Relaxed point defects in Sr5Nb4O15 (P-3c1)

Each is one defect in a periodic cell, named by the atoms that it adds and removes. Nearby atoms may have rearranged, and its site needn't be the most stable one. Unless it was free, the lattice is the bulk crystal's, which may come from another functional.

One Nb vacancy (Nb23O90Sr30, net moment 1 μB), relaxed in r2SCAN:
143
Lattice="-8.5068 -4.9114 0 8.5068 -4.9114 0 0 0 22.9555" pbc="T T T"
Sr 2.823 -8.182 0.736
Sr -0.029 -3.282 0.741
Sr -2.815 -8.176 0.75
O 0.347 -8.204 1.334
O -1.578 -5.994 1.266
O 4.072 -6.031 1.254
O -4.427 -5.415 1.25
O 1.247 -5.389 1.294
O 6.912 -5.427 1.306
O -2.513 -3.281 1.332
O 3.23 -3.285 1.325
O 1.228 -1.146 1.312
Nb -2.855 -4.937 2.109
Nb 2.854 -4.927 2.106
Nb -0.008 -0.025 2.143
Sr -0.027 -6.574 3.295
Sr -2.843 -1.696 3.31
Sr 2.847 -1.643 3.289
O -3.071 -6.692 3.388
O 2.566 -6.67 3.412
O -0.276 -1.682 3.543
O -1.27 -8.878 3.619
O -7 -4.4 3.621
O 4.379 -4.444 3.596
O -1.322 -4.338 3.605
O -4.165 -4.069 3.614
O 1.565 -3.895 3.589
Nb 2.811 -8.185 4.569
Nb 0.008 -3.298 4.577
Nb 5.644 -3.299 4.568
O 4.143 -7.16 5.61
O 4.123 -2.607 5.629
O 1.314 -7.438 5.699
O -1.564 -7.075 5.676
Sr -0.011 -9.805 5.758
Sr -2.904 -4.922 5.789
Sr 2.845 -4.945 5.76
O 0.258 -4.824 5.816
O -1.534 -2.628 5.828
O 1.254 -2.206 5.83
O 5.904 -4.855 5.933
O -5.582 -4.839 5.99
Nb -0.052 -6.543 6.982
Nb -2.87 -1.703 7.037
Nb 2.832 -1.666 7.051
O -0.246 -8.195 7.775
O 2.703 -3.474 7.841
O -3.292 -3.437 7.873
O -4.023 -6.107 7.959
O 4.203 -5.687 7.971
O -1.327 -5.483 7.983
O 1.416 -5.944 8.105
Sr 0.028 -3.22 8.137
Sr 5.769 -3.385 8.211
Sr 2.618 -8.278 8.272
O -1.6 -1.273 8.293
O -6.757 -5.904 8.387
Nb -2.887 -4.895 9.374
Nb 2.825 -4.914 9.381
O -0.023 -9.585 10.242
O -2.55 -6.52 10.246
O -4.5 -4.398 10.192
O 1.35 -4.033 10.207
O 4.257 -3.996 10.192
O -1.61 -3.756 10.175
O -1.244 -9.052 10.31
O 0.95 -8.657 10.282
O 2.946 -6.567 10.264
Sr 5.603 -6.507 10.691
Sr -0.052 -6.355 10.717
Sr 2.931 -1.718 10.699
Sr 2.801 -8.18 12.214
Sr -2.819 -8.131 12.274
Sr -0.002 -3.324 12.341
O -6.958 -5.464 12.618
O -1.23 -1.127 12.628
O 1.558 -5.97 12.731
O -3.224 -3.272 12.737
O -0.337 -8.187 12.776
O -4.103 -6.022 12.755
O -1.271 -5.418 12.751
O 4.435 -5.41 12.752
O 2.51 -3.26 12.768
Nb 2.842 -4.907 13.55
Nb 0.001 -0.034 13.509
Nb -2.87 -4.895 13.555
Sr 0.002 -6.57 14.721
Sr -2.843 -1.641 14.712
Sr 2.821 -1.636 14.728
O 0.234 -1.662 14.923
O 1.318 -8.847 14.955
O -2.583 -6.574 14.971
O 3.081 -6.573 14.958
O -4.362 -4.338 15.022
O 1.273 -4.324 14.992
O 6.939 -4.343 14.973
O -1.56 -3.871 14.983
O 4.101 -3.887 15.023
Nb -5.677 -3.28 16.005
Nb -0.011 -3.285 16.011
Nb 5.669 -3.283 16.001
O -1.296 -7.576 17.187
O 1.509 -7.153 17.153
O -4.142 -7.142 17.196
O -5.92 -4.889 17.228
Sr -2.846 -4.91 17.211
O -0.255 -4.89 17.212
Sr 2.833 -4.913 17.208
O 5.427 -4.898 17.227
O -4.146 -2.644 17.191
O 1.531 -2.634 17.172
O -1.308 -2.226 17.179
Sr -0.001 -0.008 17.205
Nb -0.007 -6.56 18.432
Nb 5.67 -6.548 18.432
Nb 2.837 -1.638 18.431
O 0.267 -8.202 19.397
O -1.554 -5.967 19.41
O 4.119 -5.961 19.421
O -4.38 -5.509 19.419
O 1.298 -5.515 19.396
O 6.967 -5.514 19.42
O -2.575 -3.297 19.387
O 3.083 -3.294 19.395
O 1.278 -1.051 19.416
Sr -5.669 -3.281 19.728
Sr -0.002 -3.279 19.727
Sr 5.667 -3.283 19.728
Nb -2.84 -4.913 20.884
Nb 2.833 -4.917 20.883
Nb 0.004 -0.009 20.888
O -1.225 -8.693 21.678
O -3.199 -6.542 21.683
O 2.465 -6.546 21.68
O -6.91 -4.415 21.686
O -1.243 -4.407 21.674
O 4.421 -4.403 21.681
O -4.06 -3.77 21.676
O 1.598 -3.791 21.68
O -0.36 -1.634 21.693
Sr 0.003 -6.546 22.33
Sr 5.67 -6.541 22.328
Sr 2.827 -1.655 22.334
